Relaxed structures: Ca3SnSe4

Films of Ca3SnSe4 with (110) faces were cut to different thicknesses. Each has the bulk's composition, and bare surfaces. Indices refer to the conventional cell of the ordered crystal (P4/mmm). On the cubic axes of the simpler crystal in which Ca and Sn aren't told apart, (110) is of the type {100}. The in-plane lattice was held at the bulk's, and all atoms relaxed.

Ca3SnSe4 (P4/mmm), relaxed in HSE06:
{"group": "P4/mmm", "cell": {"a": 4.216, "c": 11.976}, "sites": [["Ca", "1a", 0, 0, 0], ["Ca", "2h", 0.5, 0.5, 0.2494], ["Se", "1c", 0.5, 0.5, 0], ["Se", "1d", 0.5, 0.5, 0.5], ["Se", "2g", 0, 0, 0.248], ["Sn", "1b", 0, 0, 0.5]]}

Ca3SnSe4 (P4/mmm), relaxed in r2SCAN+SOC:
{"group": "P4/mmm", "cell": {"a": 4.213, "c": 11.966}, "sites": [["Ca", "1a", 0, 0, 0], ["Ca", "2h", 0.5, 0.5, 0.2493], ["Se", "1c", 0.5, 0.5, 0], ["Se", "1d", 0.5, 0.5, 0.5], ["Se", "2g", 0, 0, 0.2477], ["Sn", "1b", 0, 0, 0.5]]}

The (110) surface of Ca3SnSe4 (P4/mmm), 5.9 Å film, relaxed in HSE06:
16
Lattice="11.9759 0 0 0 5.9624 0 0 0 15.948" pbc="T T F"
Se 0 0 6.405
Se 2.941 2.981 6.425
Se 9.035 2.981 6.425
Sn 5.988 2.981 6.522
Ca 2.951 0 6.649
Ca 9.025 0 6.649
Ca 0 2.981 6.62
Se 5.988 0 6.711
Se 5.988 2.981 9.237
Ca 0 0 9.328
Ca 2.951 2.981 9.299
Ca 9.025 2.981 9.299
Sn 5.988 0 9.426
Se 2.941 0 9.523
Se 9.035 0 9.523
Se 0 2.981 9.543

The (110) surface of Ca3SnSe4 (P4/mmm), 5.9 Å film, relaxed in PBEsol:
16
Lattice="11.8333 0 0 0 5.8919 0 0 0 15.948" pbc="T T F"
Se 0 0 6.424
Se 2.91 2.946 6.445
Se 8.924 2.946 6.445
Sn 5.917 2.946 6.545
Ca 0 2.946 6.635
Ca 2.921 0 6.656
Se 5.917 0 6.685
Ca 8.912 0 6.656
Ca 0 0 9.313
Ca 2.921 2.946 9.292
Se 5.917 2.946 9.263
Ca 8.912 2.946 9.292
Sn 5.917 0 9.403
Se 2.91 0 9.503
Se 8.924 0 9.503
Se 0 2.946 9.524

The (110) surface of Ca3SnSe4 (P4/mmm), 5.9 Å film, relaxed in r2SCAN:
16
Lattice="11.9654 0 0 0 5.9586 0 0 0 15.948" pbc="T T F"
Se 0 0 6.413
Se 2.935 2.979 6.433
Se 9.031 2.979 6.433
Sn 5.983 2.979 6.51
Ca 2.949 0 6.645
Ca 9.016 0 6.645
Ca 0 2.979 6.617
Se 5.983 0 6.718
Se 5.983 2.979 9.23
Ca 0 0 9.331
Ca 2.949 2.979 9.303
Ca 9.016 2.979 9.303
Sn 5.983 0 9.438
Se 2.935 0 9.515
Se 9.031 0 9.515
Se 0 2.979 9.535

The (110) surface of Ca3SnSe4 (P4/mmm), 5.9 Å film, relaxed in r2SCAN+SOC:
16
Lattice="11.9657 0 0 0 5.9577 0 0 0 15.948" pbc="T T F"
Se 0 0 6.413
Se 2.935 2.979 6.433
Se 9.031 2.979 6.433
Sn 5.983 2.979 6.512
Ca 2.949 0 6.645
Ca 9.017 0 6.645
Ca 0 2.979 6.617
Se 5.983 0 6.718
Se 5.983 2.979 9.23
Ca 0 0 9.331
Ca 2.949 2.979 9.303
Ca 9.017 2.979 9.303
Sn 5.983 0 9.436
Se 2.935 0 9.515
Se 9.031 0 9.515
Se 0 2.979 9.535

The (110) surface of Ca3SnSe4 (P4/mmm), 8.8 Å film, relaxed in HSE06:
24
Lattice="11.9759 0 0 0 5.9624 0 0 0 18.8961" pbc="T T F"
Se 0 0 6.436
Se 5.988 0 6.475
Se 2.962 2.981 6.479
Se 9.014 2.981 6.479
Ca 2.98 0 6.57
Ca 8.996 0 6.57
Ca 0 2.981 6.574
Sn 5.988 2.981 6.554
Ca 0 0 9.448
Se 2.973 0 9.448
Sn 5.988 0 9.448
Se 9.002 0 9.448
Se 0 2.981 9.448
Ca 2.97 2.981 9.448
Se 5.988 2.981 9.448
Ca 9.006 2.981 9.448
Ca 2.98 0 12.326
Ca 8.996 0 12.326
Ca 0 2.981 12.322
Sn 5.988 2.981 12.342
Se 5.988 0 12.421
Se 2.962 2.981 12.417
Se 9.014 2.981 12.417
Se 0 0 12.46

The (110) surface of Ca3SnSe4 (P4/mmm), 8.8 Å film, relaxed in PBEsol:
24
Lattice="11.8333 0 0 0 5.8919 0 0 0 18.8961" pbc="T T F"
Se 0 0 6.477
Se 5.917 0 6.505
Se 2.924 2.946 6.511
Se 8.909 2.946 6.511
Ca 2.942 0 6.6
Ca 8.891 0 6.6
Ca 0 2.946 6.606
Sn 5.917 2.946 6.582
Ca 0 0 9.448
Se 2.938 0 9.448
Sn 5.917 0 9.448
Se 8.895 0 9.448
Se 0 2.946 9.448
Ca 2.938 2.946 9.448
Se 5.917 2.946 9.448
Ca 8.896 2.946 9.448
Ca 2.942 0 12.296
Ca 8.891 0 12.296
Ca 0 2.946 12.29
Sn 5.917 2.946 12.314
Se 0 0 12.419
Se 5.917 0 12.391
Se 2.924 2.946 12.385
Se 8.909 2.946 12.385

The (110) surface of Ca3SnSe4 (P4/mmm), 8.8 Å film, relaxed in r2SCAN:
24
Lattice="11.9654 0 0 0 5.9586 0 0 0 18.8961" pbc="T T F"
Se 0 0 6.443
Se 5.983 0 6.477
Se 2.955 2.979 6.485
Se 9.01 2.979 6.485
Ca 2.976 0 6.57
Ca 8.99 0 6.57
Ca 0 2.979 6.575
Sn 5.983 2.979 6.551
Ca 0 0 9.448
Se 2.967 0 9.448
Sn 5.983 0 9.448
Se 8.999 0 9.448
Se 0 2.979 9.448
Ca 2.967 2.979 9.448
Se 5.983 2.979 9.448
Ca 8.998 2.979 9.448
Ca 2.976 0 12.326
Ca 8.99 0 12.326
Ca 0 2.979 12.321
Sn 5.983 2.979 12.345
Se 5.983 0 12.419
Se 2.955 2.979 12.411
Se 9.01 2.979 12.411
Se 0 0 12.453

The (110) surface of Ca3SnSe4 (P4/mmm), 8.8 Å film, relaxed in r2SCAN+SOC:
24
Lattice="11.9657 0 0 0 5.9577 0 0 0 18.8961" pbc="T T F"
Se 0 0 6.444
Se 5.983 0 6.479
Se 2.955 2.979 6.485
Se 9.011 2.979 6.485
Ca 2.976 0 6.571
Ca 8.99 0 6.571
Ca 0 2.979 6.576
Sn 5.983 2.979 6.552
Ca 0 0 9.448
Se 2.967 0 9.448
Sn 5.983 0 9.448
Se 8.999 0 9.448
Se 0 2.979 9.448
Ca 2.967 2.979 9.448
Se 5.983 2.979 9.448
Ca 8.999 2.979 9.448
Ca 2.976 0 12.325
Ca 8.99 0 12.325
Ca 0 2.979 12.32
Sn 5.983 2.979 12.344
Se 5.983 0 12.417
Se 2.955 2.979 12.411
Se 9.011 2.979 12.411
Se 0 0 12.453

The (110) surface of Ca3SnSe4 (P4/mmm), 11.8 Å film, relaxed in HSE06:
32
Lattice="11.9759 0 0 0 5.9624 0 0 0 21.8441" pbc="T T F"
Se 0 0 6.422
Se 2.935 2.981 6.43
Sn 5.988 2.981 6.397
Se 9.041 2.981 6.43
Se 5.988 0 6.529
Ca 2.941 0 6.582
Ca 9.035 0 6.582
Ca 0 2.981 6.583
Se 5.988 2.981 9.112
Sn 5.988 0 9.268
Ca 0 0 9.411
Ca 2.995 2.981 9.379
Ca 8.981 2.981 9.379
Se 2.975 0 9.463
Se 9.001 0 9.463
Se 0 2.981 9.475
Se 0 0 12.369
Ca 0 2.981 12.434
Se 2.975 2.981 12.381
Se 9.001 2.981 12.381
Ca 2.995 0 12.465
Ca 8.981 0 12.465
Sn 5.988 2.981 12.576
Se 5.988 0 12.732
Ca 0 0 15.261
Ca 2.941 2.981 15.262
Se 5.988 2.981 15.315
Ca 9.035 2.981 15.262
Se 2.935 0 15.414
Sn 5.988 0 15.448
Se 9.041 0 15.414
Se 0 2.981 15.422

The (110) surface of Ca3SnSe4 (P4/mmm), 11.8 Å film, relaxed in PBEsol:
32
Lattice="11.8333 0 0 0 5.8919 0 0 0 21.8441" pbc="T T F"
Se 0 0 6.479
Se 2.906 2.946 6.491
Sn 5.917 2.946 6.496
Se 8.928 2.946 6.491
Ca 2.916 0 6.631
Se 5.917 0 6.565
Ca 8.917 0 6.631
Ca 0 2.946 6.635
Se 5.917 2.946 9.23
Sn 5.917 0 9.331
Ca 0 0 9.429
Ca 2.957 2.946 9.406
Ca 8.877 2.946 9.406
Se 2.938 0 9.483
Se 8.895 0 9.483
Se 0 2.946 9.495
Se 0 0 12.349
Ca 2.957 0 12.438
Ca 8.877 0 12.438
Ca 0 2.946 12.416
Se 2.938 2.946 12.361
Se 8.895 2.946 12.361
Sn 5.917 2.946 12.513
Se 5.917 0 12.614
Ca 0 0 15.209
Ca 2.916 2.946 15.213
Ca 8.917 2.946 15.213
Sn 5.917 0 15.349
Se 5.917 2.946 15.279
Se 2.906 0 15.353
Se 8.928 0 15.353
Se 0 2.946 15.365

The (110) surface of Ca3SnSe4 (P4/mmm), 11.8 Å film, relaxed in r2SCAN:
32
Lattice="11.9654 0 0 0 5.9586 0 0 0 21.8441" pbc="T T F"
Se 0 0 6.434
Se 2.929 2.979 6.439
Sn 5.983 2.979 6.385
Se 9.036 2.979 6.439
Se 5.983 0 6.533
Ca 2.938 0 6.584
Ca 9.027 0 6.584
Ca 0 2.979 6.585
Se 5.983 2.979 9.104
Sn 5.983 0 9.275
Ca 0 0 9.416
Ca 2.993 2.979 9.384
Ca 8.972 2.979 9.384
Se 2.969 0 9.464
Se 8.997 0 9.464
Se 0 2.979 9.475
Se 0 0 12.369
Ca 0 2.979 12.428
Se 2.969 2.979 12.38
Se 8.997 2.979 12.38
Ca 2.993 0 12.46
Ca 8.972 0 12.46
Sn 5.983 2.979 12.57
Se 5.983 0 12.74
Ca 0 0 15.259
Ca 2.938 2.979 15.26
Se 5.983 2.979 15.311
Ca 9.027 2.979 15.26
Se 2.929 0 15.406
Se 9.036 0 15.406
Se 0 2.979 15.41
Sn 5.983 0 15.459

The (110) surface of Ca3SnSe4 (P4/mmm), 11.8 Å film, relaxed in r2SCAN+SOC:
32
Lattice="11.9657 0 0 0 5.9577 0 0 0 21.8441" pbc="T T F"
Se 0 0 6.433
Se 2.929 2.979 6.438
Sn 5.983 2.979 6.385
Se 9.037 2.979 6.438
Se 5.983 0 6.532
Ca 2.938 0 6.583
Ca 9.028 0 6.583
Ca 0 2.979 6.584
Se 5.983 2.979 9.103
Sn 5.983 0 9.272
Ca 0 0 9.416
Ca 2.994 2.979 9.384
Ca 8.972 2.979 9.384
Se 2.968 0 9.463
Se 8.997 0 9.463
Se 0 2.979 9.475
Se 0 0 12.369
Ca 0 2.979 12.428
Se 2.968 2.979 12.381
Se 8.997 2.979 12.381
Ca 2.994 0 12.46
Ca 8.972 0 12.46
Sn 5.983 2.979 12.572
Se 5.983 0 12.741
Ca 0 0 15.26
Ca 2.938 2.979 15.261
Se 5.983 2.979 15.312
Ca 9.028 2.979 15.261
Se 2.929 0 15.406
Se 9.037 0 15.406
Se 0 2.979 15.411
Sn 5.983 0 15.459

The (110) surface of Ca3SnSe4 (P4/mmm), 14.7 Å film, relaxed in HSE06:
40
Lattice="11.9759 0 0 0 5.9624 0 0 0 24.7921" pbc="T T F"
Se 0 0 6.415
Se 5.988 0 6.45
Se 2.948 2.981 6.447
Se 9.028 2.981 6.447
Sn 5.988 2.981 6.477
Ca 2.963 0 6.559
Ca 9.013 0 6.559
Ca 0 2.981 6.573
Sn 5.988 0 9.313
Se 5.988 2.981 9.284
Ca 0 0 9.41
Se 2.971 0 9.441
Se 9.005 0 9.441
Ca 2.979 2.981 9.394
Ca 8.997 2.981 9.394
Se 0 2.981 9.463
Se 0 0 12.396
Ca 3.005 0 12.396
Se 5.988 0 12.396
Ca 8.971 0 12.396
Ca 0 2.981 12.396
Se 2.988 2.981 12.396
Sn 5.988 2.981 12.396
Se 8.987 2.981 12.396
Se 0 2.981 15.329
Ca 0 0 15.382
Se 2.971 0 15.351
Se 9.005 0 15.351
Ca 2.979 2.981 15.398
Ca 8.997 2.981 15.398
Sn 5.988 0 15.479
Se 5.988 2.981 15.508
Ca 2.963 0 18.234
Ca 9.013 0 18.234
Ca 0 2.981 18.22
Se 5.988 0 18.342
Se 2.948 2.981 18.345
Sn 5.988 2.981 18.315
Se 9.028 2.981 18.345
Se 0 0 18.377

The (110) surface of Ca3SnSe4 (P4/mmm), 14.7 Å film, relaxed in PBEsol:
40
Lattice="11.8333 0 0 0 5.8919 0 0 0 24.7921" pbc="T T F"
Se 0 0 6.491
Se 5.917 0 6.512
Se 2.914 2.946 6.517
Sn 5.917 2.946 6.548
Se 8.92 2.946 6.517
Ca 2.931 0 6.625
Ca 8.902 0 6.625
Ca 0 2.946 6.64
Ca 0 0 9.448
Sn 5.917 0 9.369
Ca 2.945 2.946 9.434
Se 5.917 2.946 9.351
Ca 8.888 2.946 9.434
Se 2.935 0 9.478
Se 8.898 0 9.478
Se 0 2.946 9.496
Se 0 0 12.396
Ca 2.962 0 12.396
Se 5.917 0 12.396
Ca 8.871 0 12.396
Ca 0 2.946 12.396
Se 2.945 2.946 12.396
Sn 5.917 2.946 12.396
Se 8.888 2.946 12.396
Ca 0 0 15.344
Se 2.935 0 15.314
Se 8.898 0 15.314
Se 0 2.946 15.296
Sn 5.917 0 15.423
Ca 2.945 2.946 15.358
Se 5.917 2.946 15.442
Ca 8.888 2.946 15.358
Ca 2.931 0 18.167
Ca 8.902 0 18.167
Ca 0 2.946 18.153
Sn 5.917 2.946 18.244
Se 0 0 18.301
Se 5.917 0 18.28
Se 2.914 2.946 18.275
Se 8.92 2.946 18.275

The (110) surface of Ca3SnSe4 (P4/mmm), 14.7 Å film, relaxed in r2SCAN:
40
Lattice="11.9654 0 0 0 5.9586 0 0 0 24.7921" pbc="T T F"
Se 0 0 6.428
Se 5.983 0 6.455
Se 2.941 2.979 6.457
Sn 5.983 2.979 6.471
Se 9.024 2.979 6.457
Ca 2.96 0 6.562
Ca 9.005 0 6.562
Ca 0 2.979 6.577
Sn 5.983 0 9.318
Se 5.983 2.979 9.283
Ca 0 0 9.416
Se 2.965 0 9.444
Se 9.001 0 9.444
Ca 2.977 2.979 9.4
Ca 8.989 2.979 9.4
Se 0 2.979 9.465
Se 0 0 12.396
Ca 3.001 0 12.396
Se 5.983 0 12.396
Ca 8.965 0 12.396
Ca 0 2.979 12.396
Se 2.981 2.979 12.396
Sn 5.983 2.979 12.396
Se 8.984 2.979 12.396
Se 2.965 0 15.348
Se 9.001 0 15.348
Se 0 2.979 15.327
Ca 0 0 15.376
Ca 2.977 2.979 15.392
Ca 8.989 2.979 15.392
Sn 5.983 0 15.474
Se 5.983 2.979 15.509
Ca 2.96 0 18.23
Ca 9.005 0 18.23
Ca 0 2.979 18.215
Se 5.983 0 18.338
Se 2.941 2.979 18.335
Sn 5.983 2.979 18.321
Se 9.024 2.979 18.335
Se 0 0 18.364

The (110) surface of Ca3SnSe4 (P4/mmm), 14.7 Å film, relaxed in r2SCAN+SOC:
40
Lattice="11.9657 0 0 0 5.9577 0 0 0 24.7921" pbc="T T F"
Se 0 0 6.427
Se 5.983 0 6.455
Se 2.941 2.979 6.457
Sn 5.983 2.979 6.472
Se 9.025 2.979 6.457
Ca 2.96 0 6.562
Ca 9.006 0 6.562
Ca 0 2.979 6.576
Sn 5.983 0 9.317
Se 5.983 2.979 9.282
Ca 0 0 9.416
Se 2.964 0 9.444
Se 9.001 0 9.444
Ca 2.977 2.979 9.4
Ca 8.989 2.979 9.4
Se 0 2.979 9.465
Se 0 0 12.396
Ca 3.001 0 12.396
Se 5.983 0 12.396
Ca 8.965 0 12.396
Ca 0 2.979 12.396
Se 2.981 2.979 12.396
Sn 5.983 2.979 12.396
Se 8.984 2.979 12.396
Se 2.964 0 15.348
Se 9.001 0 15.348
Se 0 2.979 15.328
Ca 0 0 15.376
Ca 2.977 2.979 15.392
Ca 8.989 2.979 15.392
Sn 5.983 0 15.475
Se 5.983 2.979 15.51
Ca 2.96 0 18.23
Ca 9.006 0 18.23
Ca 0 2.979 18.216
Se 5.983 0 18.337
Se 2.941 2.979 18.335
Sn 5.983 2.979 18.32
Se 9.025 2.979 18.335
Se 0 0 18.365
